Relaxed structures: Pm-3m YPd3(100) on I41/amd ZrSiO4(110)

5 cells of YPd3(100) on 3 of ZrSiO4(110), with [011] along [001]; the film is strained by +3.7% and −2.9% in the plane and −0.4% along its normal. The learned potential PET-MAD placed the film on the substrate, for up to three pairs of terminations. DFT then relaxed up to 6 Å on each side of the interface, with the rest of the substrate held and the rest of the film rigid, and the same atoms of each slab alone.

The interface (96 O, 45 Pd, 24 Si, 15 Y and 24 Zr atoms), relaxed in r2SCAN+rVV10:
204
Lattice="3.233 5.0422 0 -13.4123 5.0422 0 0 0 44.8" pbc="T T F"
O -1.353 1.093 7.287
O -6.497 3.938 7.273
O -0.949 3.938 7.273
O -9.217 6.136 7.287
O -3.668 6.136 7.287
O -8.813 8.98 7.273
Si -1.158 2.52 8.075
Si -9.021 7.562 8.075
Si -3.473 7.562 8.075
Zr -10.641 5.04 8.318
Zr -5.092 5.04 8.318
Zr 0.456 5.04 8.318
O -2.511 2.237 9.018
O -5.364 2.816 9.032
O 0.185 2.816 9.032
O -10.375 7.279 9.018
O -4.826 7.279 9.018
O -7.679 7.858 9.032
O -9.194 4.628 9.727
O -3.645 4.628 9.727
O 1.903 4.628 9.727
O -12.091 5.46 9.718
O -6.543 5.46 9.718
O -0.994 5.46 9.718
Zr -3.932 2.522 10.547
Zr 1.616 2.522 10.547
Zr -6.248 7.564 10.547
Si -0.001 0.001 10.575
Si -7.865 5.043 10.575
Si -2.317 5.043 10.575
O -0.136 1.362 11.435
O -7.724 3.679 11.43
O -2.176 3.679 11.43
O -8 6.404 11.435
O -2.451 6.404 11.435
O -10.04 8.722 11.43
O -2.912 1.364 12.027
O -4.95 3.677 12.03
O 0.598 3.677 12.03
O -10.776 6.407 12.027
O -5.228 6.407 12.027
O -7.266 8.719 12.03
Zr -6.706 2.521 12.895
Zr -1.158 2.521 12.895
Si -10.638 5.042 12.895
Si -5.09 5.042 12.895
Si 0.459 5.042 12.895
Zr -9.022 7.563 12.895
O -11.942 4.604 13.756
O -6.394 4.604 13.756
O -0.846 4.604 13.756
O -9.334 5.481 13.756
O -3.785 5.481 13.756
O 1.763 5.481 13.756
O -5.236 2.083 14.369
O 0.312 2.083 14.369
O -2.628 2.959 14.369
O -7.552 7.125 14.369
O -10.492 8.002 14.369
O -4.943 8.002 14.369
Zr 0 0 15.23
Si -3.932 2.521 15.23
Si 1.616 2.521 15.23
Zr -7.864 5.042 15.23
Zr -2.316 5.042 15.23
Si -6.247 7.563 15.23
O -9.626 3.889 16.092
O -4.078 3.889 16.092
O 1.471 3.889 16.092
O -11.65 6.195 16.092
O -6.102 6.195 16.092
O -0.553 6.195 16.092
O -1.012 1.153 16.704
O -6.852 3.889 16.704
O -1.304 3.889 16.704
O -8.876 6.195 16.704
O -3.327 6.195 16.704
O -9.168 8.932 16.704
Si -6.706 2.521 17.566
Si -1.158 2.521 17.566
Zr -10.638 5.042 17.566
Zr -5.09 5.042 17.566
Zr 0.459 5.042 17.566
Si -9.022 7.563 17.566
O -2.462 2.083 18.427
O -5.402 2.959 18.427
O 0.147 2.959 18.427
O -10.326 7.125 18.427
O -4.777 7.125 18.427
O -7.717 8.002 18.427
O -9.168 4.604 19.04
O -3.62 4.604 19.04
O 1.929 4.604 19.04
O -12.108 5.481 19.04
O -6.56 5.481 19.04
O -1.011 5.481 19.04
Si 0 0 19.901
Zr -3.932 2.521 19.901
Zr 1.616 2.521 19.901
Si -7.864 5.042 19.901
Si -2.316 5.042 19.901
Zr -6.247 7.563 19.901
O -7.719 3.673 20.748
O -10.027 8.709 20.739
O -0.147 1.357 20.794
O -2.163 3.677 20.779
O -8.007 6.409 20.754
O -2.458 6.41 20.753
O -10.776 6.398 21.339
O -2.917 1.363 21.433
O -4.939 3.68 21.359
O 0.62 3.672 21.446
O -5.249 6.402 21.358
O -7.236 8.715 21.369
Si -10.619 5.046 22.213
Si -5.111 5.04 22.226
Zr -9.007 7.565 22.203
Zr -3.487 7.564 22.215
Zr -1.171 2.528 22.288
Si 0.461 5.043 22.313
O -11.936 4.607 23.049
O -6.419 4.592 23.069
O -9.334 5.508 23.082
O -3.815 5.488 23.093
O -0.852 4.588 23.169
O 1.74 5.509 23.219
O -10.496 8.031 23.598
O -5.282 2.098 23.67
O -7.594 7.151 23.717
O -4.936 7.993 23.665
O -2.647 2.952 23.805
O 0.267 2.15 23.867
Zr -13.302 5.035 24.549
Zr -7.886 5.053 24.532
Si -6.234 7.539 24.545
Si -4.034 2.573 24.609
Zr -2.392 5.044 24.558
Si -11.694 7.511 24.574
O -11.498 6.067 25.269
O -6.097 6.106 25.291
O -9.567 3.899 25.356
O -4.201 3.991 25.396
O -0.791 6.247 25.496
O 1.875 3.717 25.622
Y -5.401 5.183 27.204
Pd -2.889 3.913 27.419
Pd -12.144 5.473 27.361
Y -9.557 4.118 27.53
Pd -7.988 6.529 27.477
Y -10.349 8.04 27.498
Y -0.795 2.214 27.605
Pd -7.067 2.725 27.587
Y -1.431 6.344 27.618
Pd 0.843 4.73 27.683
Pd -5.918 7.122 29.411
Pd -8.296 8.626 29.448
Pd -2.717 1.743 29.534
Pd 1.179 2.601 29.516
Pd -5.04 3.312 29.47
Pd -1.147 4.212 29.532
Pd -7.464 4.69 29.464
Pd 2.833 5.156 29.506
Pd -3.527 5.726 29.48
Pd -9.925 6.114 29.49
Pd -7.112 2.68 31.493
Pd -3.129 3.703 31.549
Y -9.477 4.14 31.519
Pd 0.836 4.691 31.526
Pd -11.836 5.655 31.535
Y -1.529 6.226 31.548
Pd -7.88 6.681 31.513
Y -0.771 2.159 31.584
Y -5.506 5.206 31.552
Y -10.228 8.196 31.558
Pd -2.771 1.656 33.54
Pd 1.204 2.664 33.54
Pd -5.13 3.17 33.541
Pd -1.154 4.179 33.541
Pd -7.49 4.681 33.54
Pd 2.822 5.187 33.541
Pd -3.514 5.69 33.54
Pd -9.848 6.196 33.541
Pd -5.872 7.204 33.541
Pd -8.232 8.715 33.54
Y -0.782 2.162 35.6
Pd -3.143 3.675 35.565
Y -9.476 4.179 35.6
Pd 0.833 4.683 35.565
Y -5.501 5.187 35.6
Pd -11.837 5.691 35.565
Y -1.525 6.196 35.6
Pd -7.861 6.7 35.565
Pd -3.886 7.708 35.565
Y -10.219 8.213 35.6
Pd -2.772 1.658 37.534
Pd 1.203 2.667 37.534
Pd -5.131 3.171 37.534
Pd -1.155 4.179 37.534
Pd -7.491 4.684 37.534
Pd 2.821 5.187 37.534
Pd -3.515 5.692 37.534
Pd -9.849 6.196 37.534
Pd -5.873 7.204 37.534
Pd -8.233 8.717 37.534

The strained slab of Pm-3m YPd3(100) alone (45 Pd and 15 Y atoms), relaxed in r2SCAN+rVV10:
60
Lattice="3.233 5.0422 0 -13.4123 5.0422 0 0 0 24" pbc="T T F"
Y -0.769 2.179 7.006
Y -9.463 4.196 7.006
Y -5.487 5.205 7.006
Y -1.511 6.213 7.006
Y -10.205 8.23 7.006
Pd -7.104 2.683 7.172
Pd -3.128 3.692 7.172
Pd 0.848 4.7 7.172
Pd -11.822 5.709 7.172
Pd -7.846 6.717 7.172
Pd -0.397 0.162 9.022
Pd -2.756 1.675 9.024
Pd 1.219 2.683 9.024
Pd -5.116 3.188 9.022
Pd -1.14 4.196 9.022
Pd -7.475 4.7 9.024
Pd -3.499 5.709 9.024
Pd -9.834 6.213 9.022
Pd -5.858 7.221 9.022
Pd -8.218 8.734 9.024
Y -0.769 2.179 11.077
Pd -7.103 2.683 11.059
Pd -3.128 3.692 11.059
Y -9.463 4.196 11.077
Pd 0.848 4.7 11.059
Y -5.487 5.205 11.077
Pd -11.822 5.709 11.059
Y -1.511 6.213 11.077
Pd -7.846 6.717 11.059
Y -10.205 8.23 11.077
Pd -0.397 0.163 13.071
Pd -2.757 1.674 13.07
Pd 1.219 2.682 13.07
Pd -5.115 3.188 13.071
Pd -1.139 4.197 13.071
Pd -7.475 4.699 13.07
Pd -3.499 5.708 13.07
Pd -9.833 6.214 13.071
Pd -5.858 7.222 13.071
Pd -8.218 8.733 13.07
Y -0.768 2.18 15.13
Pd -7.104 2.684 15.095
Pd -3.129 3.693 15.095
Y -9.462 4.197 15.13
Pd 0.847 4.701 15.095
Y -5.486 5.205 15.13
Pd -11.822 5.71 15.095
Y -1.511 6.214 15.13
Pd -7.847 6.718 15.095
Y -10.204 8.231 15.13
Pd -0.398 0.163 17.064
Pd -2.758 1.676 17.064
Pd 1.218 2.685 17.064
Pd -5.116 3.189 17.064
Pd -1.14 4.197 17.064
Pd -7.476 4.702 17.064
Pd -3.501 5.71 17.064
Pd -9.834 6.214 17.064
Pd -5.859 7.222 17.064
Pd -8.219 8.736 17.064

The interface (96 O, 45 Pd, 24 Si, 15 Y and 24 Zr atoms), relaxed in r2SCAN+rVV10:
204
Lattice="3.233 5.0422 0 -13.4123 5.0422 0 0 0 44.8" pbc="T T F"
O -1.353 1.093 7.306
O -6.497 3.938 7.292
O -0.949 3.938 7.292
O -9.217 6.136 7.306
O -3.668 6.136 7.306
O -8.813 8.98 7.292
Si -1.158 2.52 8.094
Si -9.021 7.562 8.094
Si -3.473 7.562 8.094
Zr -10.641 5.04 8.337
Zr -5.092 5.04 8.337
Zr 0.456 5.04 8.337
O -2.511 2.237 9.037
O -10.375 7.279 9.037
O -4.826 7.279 9.037
O -5.364 2.816 9.051
O 0.185 2.816 9.051
O -7.679 7.858 9.051
O -9.194 4.628 9.746
O -3.645 4.628 9.746
O 1.903 4.628 9.746
O -12.091 5.46 9.737
O -6.543 5.46 9.737
O -0.994 5.46 9.737
Si -0.001 0.001 10.594
Zr -3.932 2.522 10.566
Zr 1.616 2.522 10.566
Si -7.865 5.043 10.594
Si -2.317 5.043 10.594
Zr -6.248 7.564 10.566
O -7.724 3.679 11.449
O -2.176 3.679 11.449
O -10.04 8.722 11.449
O -0.136 1.362 11.454
O -8 6.404 11.454
O -2.451 6.404 11.454
O -2.912 1.364 12.046
O -4.95 3.677 12.048
O 0.598 3.677 12.048
O -10.776 6.407 12.046
O -5.228 6.407 12.046
O -7.266 8.719 12.048
Zr -6.706 2.521 12.914
Zr -1.158 2.521 12.914
Si -10.638 5.042 12.914
Si -5.09 5.042 12.914
Si 0.459 5.042 12.914
Zr -9.022 7.563 12.914
O -11.942 4.604 13.775
O -6.394 4.604 13.775
O -0.846 4.604 13.775
O -9.334 5.481 13.775
O -3.785 5.481 13.775
O 1.763 5.481 13.775
O -5.236 2.083 14.388
O 0.312 2.083 14.388
O -2.628 2.959 14.388
O -7.552 7.125 14.388
O -10.492 8.002 14.388
O -4.943 8.002 14.388
Zr 0 0 15.249
Si -3.932 2.521 15.249
Si 1.616 2.521 15.249
Zr -7.864 5.042 15.249
Zr -2.316 5.042 15.249
Si -6.247 7.563 15.249
O -9.626 3.889 16.111
O -4.078 3.889 16.111
O 1.471 3.889 16.111
O -11.65 6.195 16.111
O -6.102 6.195 16.111
O -0.553 6.195 16.111
O -1.012 1.153 16.723
O -6.852 3.889 16.723
O -1.304 3.889 16.723
O -8.876 6.195 16.723
O -3.327 6.195 16.723
O -9.168 8.932 16.723
Si -6.706 2.521 17.585
Si -1.158 2.521 17.585
Zr -10.638 5.042 17.585
Zr -5.09 5.042 17.585
Zr 0.459 5.042 17.585
Si -9.022 7.563 17.585
O -2.462 2.083 18.446
O -5.402 2.959 18.446
O 0.147 2.959 18.446
O -10.326 7.125 18.446
O -4.777 7.125 18.446
O -7.717 8.002 18.446
O -9.168 4.604 19.059
O -3.62 4.604 19.059
O 1.929 4.604 19.059
O -12.108 5.481 19.059
O -6.56 5.481 19.059
O -1.011 5.481 19.059
Si 0 0 19.92
Zr -3.932 2.521 19.92
Zr 1.616 2.521 19.92
Si -7.864 5.042 19.92
Si -2.316 5.042 19.92
Zr -6.247 7.563 19.92
O -0.148 1.369 20.774
O -7.718 3.674 20.775
O -2.17 3.674 20.779
O -8.009 6.409 20.783
O -2.457 6.408 20.784
O -10.038 8.72 20.788
O -2.931 1.363 21.399
O -4.928 3.68 21.401
O 0.606 3.673 21.4
O -10.803 6.408 21.414
O -5.232 6.409 21.398
O -7.256 8.72 21.408
Zr -6.703 2.532 22.248
Zr -1.16 2.512 22.248
Si -10.644 5.041 22.274
Si -5.082 5.046 22.261
Si 0.456 5.039 22.258
Zr -9.025 7.56 22.263
O -11.951 4.589 23.135
O -6.407 4.607 23.093
O -0.864 4.599 23.105
O -9.321 5.491 23.11
O -3.769 5.485 23.12
O 1.776 5.48 23.095
O 0.273 2.094 23.739
O -4.898 7.973 23.732
O -5.287 2.165 23.774
O -2.596 2.919 23.75
O -7.595 7.178 23.77
O -10.447 7.924 23.801
Zr -2.302 5.046 24.545
Zr -7.855 5.057 24.545
Si -3.932 2.539 24.633
Si 1.589 2.511 24.637
Zr 3.208 5.017 24.562
Si -6.231 7.572 24.615
O 1.482 3.985 25.317
O -6.13 6.108 25.329
O -3.907 3.948 25.449
O -9.51 3.969 25.382
O -0.674 6.134 25.37
O -11.826 6.145 25.47
Pd -2.057 3.363 27.347
Pd 2.175 4.491 27.304
Pd -4.445 4.992 27.342
Pd -10.573 5.455 27.32
Pd -7.073 6.089 27.286
Pd -9.054 7.937 27.326
Pd 0.318 1.941 27.407
Pd -5.961 2.263 27.376
Pd -8.379 3.574 27.354
Pd -0.369 5.655 27.438
Y -6.392 4.287 29.332
Y -2.42 5.322 29.342
Y -11.06 7.385 29.299
Y -7.128 8.344 29.299
Y -1.648 1.328 29.358
Pd -4.018 2.811 29.361
Pd -0.035 3.835 29.424
Pd -12.695 4.871 29.352
Pd -8.742 5.809 29.393
Pd -4.781 6.802 29.395
Pd 0.347 1.807 31.379
Pd -6.005 2.306 31.383
Pd -2.036 3.313 31.393
Pd -8.376 3.804 31.377
Pd 1.963 4.335 31.375
Pd -4.4 4.814 31.382
Pd -10.723 5.333 31.361
Pd -0.412 5.845 31.379
Pd -6.757 6.331 31.369
Pd -9.098 7.866 31.37
Y -1.658 1.296 33.382
Pd -4.016 2.812 33.389
Pd -0.04 3.82 33.389
Y -6.376 4.322 33.382
Pd -12.71 4.829 33.389
Y -2.4 5.33 33.382
Pd -8.734 5.837 33.389
Pd -4.758 6.846 33.389
Y -11.094 7.347 33.382
Y -7.119 8.355 33.382
Pd 0.334 1.802 35.441
Pd -6.001 2.306 35.442
Pd -2.026 3.314 35.442
Pd -8.36 3.819 35.441
Pd 1.95 4.322 35.442
Pd -4.385 4.828 35.441
Pd -10.72 5.331 35.442
Pd -0.409 5.836 35.441
Pd -6.744 6.339 35.442
Pd -9.103 7.853 35.441
Pd -4.016 2.812 37.273
Pd -0.04 3.82 37.273
Pd -12.71 4.828 37.273
Pd -8.734 5.837 37.273
Pd -4.759 6.845 37.273
Y -1.656 1.301 37.516
Y -6.375 4.326 37.516
Y -2.399 5.334 37.516
Y -11.093 7.351 37.516
Y -7.117 8.36 37.516

The strained slab of Pm-3m YPd3(100) alone (45 Pd and 15 Y atoms), relaxed in r2SCAN+rVV10:
60
Lattice="3.233 5.0422 0 -13.4123 5.0422 0 0 0 24" pbc="T T F"
Pd 0.319 1.797 6.936
Pd -6.016 2.301 6.936
Pd -2.04 3.309 6.936
Pd -8.375 3.813 6.936
Pd 1.936 4.318 6.936
Pd -4.399 4.822 6.936
Pd -10.734 5.326 6.936
Pd -0.424 5.83 6.936
Pd -6.758 6.335 6.936
Pd -9.118 7.847 6.936
Y -1.668 1.292 8.874
Pd -4.028 2.805 8.919
Pd -0.052 3.813 8.919
Y -6.387 4.317 8.874
Pd -12.722 4.822 8.919
Y -2.411 5.326 8.874
Pd -8.746 5.83 8.919
Pd -4.77 6.839 8.919
Y -11.105 7.343 8.874
Y -7.129 8.351 8.874
Pd 0.319 1.796 10.93
Pd -6.015 2.3 10.928
Pd -2.039 3.309 10.928
Pd -8.374 3.813 10.93
Pd 1.936 4.317 10.928
Pd -4.399 4.822 10.93
Pd -10.733 5.326 10.928
Pd -0.423 5.83 10.93
Pd -6.758 6.334 10.928
Pd -9.117 7.847 10.93
Y -1.668 1.29 12.927
Pd -4.026 2.806 12.935
Pd -0.051 3.814 12.935
Y -6.387 4.316 12.927
Pd -12.72 4.823 12.935
Y -2.411 5.324 12.927
Pd -8.745 5.831 12.935
Pd -4.769 6.84 12.935
Y -11.105 7.341 12.927
Y -7.13 8.349 12.927
Pd 0.323 1.796 14.987
Pd -6.012 2.3 14.988
Pd -2.037 3.308 14.988
Pd -8.371 3.813 14.987
Pd 1.939 4.316 14.988
Pd -4.395 4.822 14.987
Pd -10.731 5.325 14.988
Pd -0.42 5.83 14.987
Pd -6.755 6.333 14.988
Pd -9.114 7.847 14.987
Pd -4.027 2.806 16.819
Pd -0.051 3.814 16.819
Pd -12.721 4.822 16.819
Pd -8.745 5.831 16.819
Pd -4.77 6.839 16.819
Y -1.667 1.295 17.062
Y -6.385 4.32 17.062
Y -2.41 5.328 17.062
Y -11.104 7.345 17.062
Y -7.128 8.354 17.062
